Relaxed structures: P-3m1 BaMg2Sb2(10-11) on P63/mmc MoSe2(0001)

3 cells of BaMg2Sb2(10-11) on 14 of MoSe2(0001), with [01-1-1] along [01-10]; the film is strained by +2.8% and −1.3% in the plane and −0.1% along its normal. The learned potential PET-MAD placed the film on the substrate, for up to three pairs of terminations. DFT then relaxed up to 6 Å on each side of the interface, with the rest of the substrate held and the rest of the film rigid, and the same atoms of each slab alone.

The interface (18 Ba, 36 Mg, 56 Mo, 36 Sb and 112 Se atoms), relaxed in r2SCAN+rVV10:
258
Lattice="-9.9299 -5.733 0 3.31 -11.466 0 0 0 60.48" pbc="T T F"
Se -6.615 -13.377 7.444
Se -3.305 -13.377 7.444
Se -8.27 -10.511 7.444
Se -4.96 -10.511 7.444
Se -1.65 -10.511 7.444
Se 1.66 -10.511 7.444
Se -6.615 -7.644 7.444
Se -3.305 -7.644 7.444
Se 0.005 -7.644 7.444
Se -8.27 -4.778 7.444
Se -4.96 -4.778 7.444
Se -1.65 -4.778 7.444
Se -3.305 -1.911 7.444
Se 0.005 -1.911 7.444
Mo -6.617 -15.289 9.099
Mo -4.962 -12.423 9.099
Mo -1.652 -12.423 9.099
Mo -6.617 -9.556 9.099
Mo -3.307 -9.556 9.099
Mo 0.003 -9.556 9.099
Mo -8.272 -6.689 9.099
Mo -4.962 -6.69 9.099
Mo -1.652 -6.69 9.099
Mo 1.658 -6.69 9.099
Mo -6.617 -3.823 9.099
Mo -3.307 -3.823 9.099
Mo 0.003 -3.823 9.099
Mo -1.652 -0.956 9.099
Se -6.617 -13.379 10.748
Se -3.307 -13.379 10.748
Se -8.272 -10.512 10.748
Se -4.963 -10.512 10.748
Se -1.653 -10.512 10.748
Se 1.657 -10.512 10.748
Se -6.617 -7.646 10.748
Se -3.308 -7.646 10.748
Se 0.002 -7.646 10.748
Se -8.273 -4.779 10.748
Se -4.963 -4.779 10.748
Se -1.653 -4.779 10.748
Se -3.308 -1.913 10.748
Se 0.002 -1.913 10.748
Se -6.62 -15.288 14.033
Se -4.965 -12.422 14.033
Se -1.655 -12.422 14.033
Se -6.62 -9.555 14.033
Se -3.31 -9.555 14.033
Se 0 -9.555 14.033
Se -8.275 -6.689 14.033
Se -4.965 -6.689 14.033
Se -1.655 -6.689 14.033
Se 1.655 -6.689 14.033
Se -6.62 -3.822 14.033
Se -3.31 -3.822 14.033
Se 0 -3.822 14.033
Se -1.655 -0.956 14.033
Mo -6.62 -13.377 15.692
Mo -3.31 -13.377 15.692
Mo -8.275 -10.511 15.692
Mo -4.965 -10.511 15.692
Mo -1.655 -10.511 15.692
Mo 1.655 -10.511 15.692
Mo -6.62 -7.644 15.692
Mo -3.31 -7.644 15.692
Mo 0 -7.644 15.692
Mo -8.275 -4.778 15.692
Mo -4.965 -4.778 15.692
Mo -1.655 -4.778 15.692
Mo -3.31 -1.911 15.692
Mo 0 -1.911 15.692
Se -6.62 -15.288 17.351
Se -4.965 -12.422 17.351
Se -1.655 -12.422 17.351
Se -6.62 -9.555 17.351
Se -3.31 -9.555 17.351
Se 0 -9.555 17.351
Se -8.275 -6.689 17.351
Se -4.965 -6.689 17.351
Se -1.655 -6.689 17.351
Se 1.655 -6.689 17.351
Se -6.62 -3.822 17.351
Se -3.31 -3.822 17.351
Se 0 -3.822 17.351
Se -1.655 -0.956 17.351
Se -6.62 -13.377 20.596
Se -3.31 -13.377 20.596
Se -8.275 -10.511 20.596
Se -4.965 -10.511 20.596
Se -1.655 -10.511 20.596
Se 1.655 -10.511 20.596
Se -6.62 -7.644 20.596
Se -3.31 -7.644 20.596
Se 0 -7.644 20.596
Se -8.275 -4.778 20.596
Se -4.965 -4.778 20.596
Se -1.655 -4.778 20.596
Se -3.31 -1.911 20.596
Se 0 -1.911 20.596
Mo -6.62 -15.288 22.255
Mo -4.965 -12.422 22.255
Mo -1.655 -12.422 22.255
Mo -6.62 -9.555 22.255
Mo -3.31 -9.555 22.255
Mo 0 -9.555 22.255
Mo -8.275 -6.689 22.255
Mo -4.965 -6.689 22.255
Mo -1.655 -6.689 22.255
Mo 1.655 -6.689 22.255
Mo -6.62 -3.822 22.255
Mo -3.31 -3.822 22.255
Mo 0 -3.822 22.255
Mo -1.655 -0.956 22.255
Se -6.62 -13.377 23.914
Se -3.31 -13.377 23.914
Se -8.275 -10.511 23.914
Se -4.965 -10.511 23.914
Se -1.655 -10.511 23.914
Se 1.655 -10.511 23.914
Se -6.62 -7.644 23.914
Se -3.31 -7.644 23.914
Se 0 -7.644 23.914
Se -8.275 -4.778 23.914
Se -4.965 -4.778 23.914
Se -1.655 -4.778 23.914
Se -3.31 -1.911 23.914
Se 0 -1.911 23.914
Se -4.97 -12.422 27.14
Se -1.649 -12.415 27.135
Se -8.271 -6.69 27.148
Se 0 -3.825 27.123
Se -6.631 -15.294 27.161
Se 1.646 -12.414 27.165
Se -3.318 -9.556 27.158
Se 0.008 -9.556 27.162
Se -6.618 -9.546 27.163
Se -4.964 -6.696 27.167
Se -1.664 -6.705 27.156
Se 1.651 -6.697 27.157
Se -6.621 -3.837 27.15
Se -3.32 -3.827 27.15
Mo -6.613 -13.383 28.807
Mo -3.305 -13.379 28.782
Mo -0.013 -13.382 28.807
Mo -8.285 -10.508 28.795
Mo -4.968 -10.523 28.813
Mo -1.655 -10.506 28.802
Mo 1.652 -10.505 28.837
Mo -3.315 -7.653 28.826
Mo -0.009 -7.65 28.817
Mo -6.626 -7.631 28.825
Mo -8.285 -4.783 28.807
Mo -4.966 -4.787 28.816
Mo -1.65 -4.781 28.788
Mo 0.003 -1.922 28.791
Se -1.667 -12.415 30.442
Se -0.004 -3.826 30.424
Se -6.612 -15.282 30.486
Se -3.316 -15.284 30.465
Se -4.948 -12.442 30.452
Se -3.315 -9.577 30.478
Se -0.009 -9.553 30.495
Se -6.639 -9.548 30.474
Se -8.291 -6.689 30.477
Se -4.965 -6.689 30.492
Se -1.658 -6.678 30.482
Se 1.655 -6.688 30.465
Se -3.302 -3.835 30.468
Se -1.659 -0.977 30.471
Mg -2.098 -1.647 33.25
Mg -7.606 -9.332 33.271
Mg -3.23 -11.238 33.358
Ba -4.685 -14.982 33.834
Sb -1.531 -13.497 33.797
Sb -5.964 -11.581 33.818
Ba -3.572 -5.423 33.807
Sb -0.432 -3.923 33.813
Ba 0.826 -7.341 33.853
Sb 2.134 -10.663 34.213
Sb -2.278 -8.766 34.207
Sb -6.692 -6.855 34.179
Mg -0.572 -10.997 35.103
Mg -5.003 -9.074 35.106
Mg -9.408 -7.165 35.098
Mg -1.698 -13.955 36.639
Mg -6.119 -12.041 36.649
Mg -0.603 -4.394 36.651
Sb -4.436 -14.312 37.398
Sb 1.075 -6.666 37.404
Sb -3.337 -4.759 37.396
Ba 2.354 -10.038 37.668
Ba -2.062 -8.127 37.669
Ba -6.473 -6.216 37.657
Sb -0.799 -11.513 37.91
Sb -5.212 -9.602 37.91
Sb 0.305 -1.958 37.91
Mg -3.532 -11.867 38.741
Mg -7.945 -9.956 38.741
Mg -2.428 -2.312 38.741
Mg -4.585 -14.753 40.288
Mg 0.931 -7.109 40.288
Mg -3.482 -5.198 40.288
Sb 2.614 -9.375 41.119
Sb -1.799 -7.464 41.119
Sb -6.212 -5.553 41.119
Ba -0.535 -10.846 41.357
Ba -4.948 -8.935 41.357
Ba -9.361 -7.024 41.357
Sb -3.683 -12.319 41.596
Sb -8.097 -10.408 41.596
Sb -2.58 -2.764 41.596
Mg -6.417 -12.673 42.427
Mg -0.9 -5.029 42.427
Mg -5.313 -3.118 42.427
Mg 2.46 -9.826 43.974
Mg -1.954 -7.915 43.974
Mg -6.367 -6.004 43.974
Sb -0.271 -10.181 44.805
Sb -4.684 -8.27 44.805
Sb -9.097 -6.359 44.805
Ba -3.42 -11.652 45.043
Ba -7.833 -9.741 45.043
Ba -2.316 -2.097 45.043
Sb -6.568 -13.125 45.282
Sb -1.051 -5.481 45.282
Sb -5.465 -3.57 45.282
Mg -4.888 -15.39 46.113
Mg 0.629 -7.746 46.113
Mg -3.784 -5.835 46.113
Mg -0.425 -10.632 47.66
Mg -4.838 -8.721 47.66
Mg -9.252 -6.81 47.66
Sb -3.155 -10.987 48.491
Sb -7.568 -9.076 48.491
Sb -2.052 -1.432 48.491
Ba -1.891 -14.37 48.729
Ba -6.304 -12.459 48.729
Ba -0.788 -4.814 48.729
Sb -5.039 -15.846 48.992
Sb 0.478 -8.202 48.992
Sb -3.936 -6.291 48.992
Mg 2.155 -10.489 49.803
Mg -2.258 -8.578 49.803
Mg -6.671 -6.667 49.803
Mg -3.371 -11.504 51.296
Mg -7.784 -9.593 51.296
Mg -2.268 -1.949 51.296
Sb -1.663 -13.722 52.191
Sb -6.076 -11.811 52.191
Sb -0.559 -4.167 52.191
Ba -4.78 -15.151 52.431
Ba 0.736 -7.507 52.431
Ba -3.677 -5.596 52.431
Sb 2.017 -10.914 52.668
Sb -2.396 -9.003 52.668
Sb -6.809 -7.092 52.668
Mg -0.721 -11.254 53.005
Mg -5.134 -9.342 53.005
Mg 0.382 -1.699 53.005

The strained slab of P-3m1 BaMg2Sb2(10-11) alone (18 Ba, 36 Mg and 36 Sb atoms), relaxed in r2SCAN+rVV10:
90
Lattice="-9.9299 -5.733 0 3.31 -11.466 0 0 0 33.6" pbc="T T F"
Mg -3.243 -11.234 7.012
Mg -7.656 -9.323 7.012
Mg -2.14 -1.679 7.012
Sb -1.566 -13.489 7.318
Sb -5.98 -11.578 7.318
Sb -0.463 -3.934 7.318
Ba -4.691 -14.966 7.582
Ba 0.825 -7.322 7.582
Ba -3.588 -5.411 7.582
Sb 2.123 -10.663 7.79
Sb -2.29 -8.752 7.79
Sb -6.703 -6.841 7.79
Mg -0.588 -10.975 8.698
Mg -5.002 -9.064 8.698
Mg -9.415 -7.153 8.698
Mg -1.707 -13.92 10.19
Mg -6.12 -12.009 10.19
Mg -0.603 -4.365 10.19
Sb -4.444 -14.289 11.009
Sb 1.073 -6.645 11.009
Sb -3.341 -4.734 11.009
Ba 2.342 -10.037 11.271
Ba -2.071 -8.127 11.271
Ba -6.484 -6.216 11.271
Sb -0.811 -11.501 11.51
Sb -5.225 -9.59 11.51
Sb 0.292 -1.946 11.51
Mg -3.544 -11.854 12.341
Mg -7.958 -9.943 12.341
Mg -2.441 -2.299 12.341
Mg -4.598 -14.741 13.888
Mg 0.918 -7.097 13.888
Mg -3.495 -5.186 13.888
Sb 2.602 -9.363 14.719
Sb -1.812 -7.452 14.719
Sb -6.225 -5.541 14.719
Ba -0.548 -10.834 14.957
Ba -4.961 -8.923 14.957
Ba -9.374 -7.012 14.957
Sb -3.696 -12.307 15.196
Sb -8.109 -10.396 15.196
Sb -2.593 -2.752 15.196
Mg -6.429 -12.66 16.027
Mg -0.913 -5.016 16.027
Mg -5.326 -3.105 16.027
Mg 2.447 -9.814 17.574
Mg -1.966 -7.902 17.574
Mg -6.38 -5.992 17.574
Sb -0.283 -10.169 18.405
Sb -4.696 -8.258 18.405
Sb -9.11 -6.346 18.405
Ba -3.432 -11.64 18.643
Ba -7.846 -9.729 18.643
Ba -2.329 -2.085 18.643
Sb -6.581 -13.113 18.882
Sb -1.064 -5.469 18.882
Sb -5.477 -3.558 18.882
Mg -4.901 -15.377 19.713
Mg 0.616 -7.733 19.713
Mg -3.797 -5.822 19.713
Mg -0.438 -10.62 21.26
Mg -4.851 -8.709 21.26
Mg -9.264 -6.798 21.26
Sb -3.168 -10.975 22.091
Sb -7.581 -9.064 22.091
Sb -2.064 -1.419 22.091
Ba -1.904 -14.357 22.329
Ba -6.317 -12.446 22.329
Ba -0.8 -4.802 22.329
Sb -5.052 -15.834 22.592
Sb 0.465 -8.19 22.592
Sb -3.948 -6.279 22.592
Mg 2.142 -10.477 23.403
Mg -2.271 -8.565 23.403
Mg -6.684 -6.654 23.403
Mg -3.384 -11.492 24.896
Mg -7.797 -9.581 24.896
Mg -2.28 -1.937 24.896
Sb -1.675 -13.71 25.791
Sb -6.089 -11.799 25.791
Sb -0.572 -4.154 25.791
Ba -4.793 -15.139 26.031
Ba 0.724 -7.495 26.031
Ba -3.69 -5.584 26.031
Sb 2.005 -10.902 26.268
Sb -2.409 -8.991 26.268
Sb -6.822 -7.08 26.268
Mg -0.734 -11.241 26.605
Mg -5.147 -9.33 26.605
Mg 0.37 -1.686 26.605
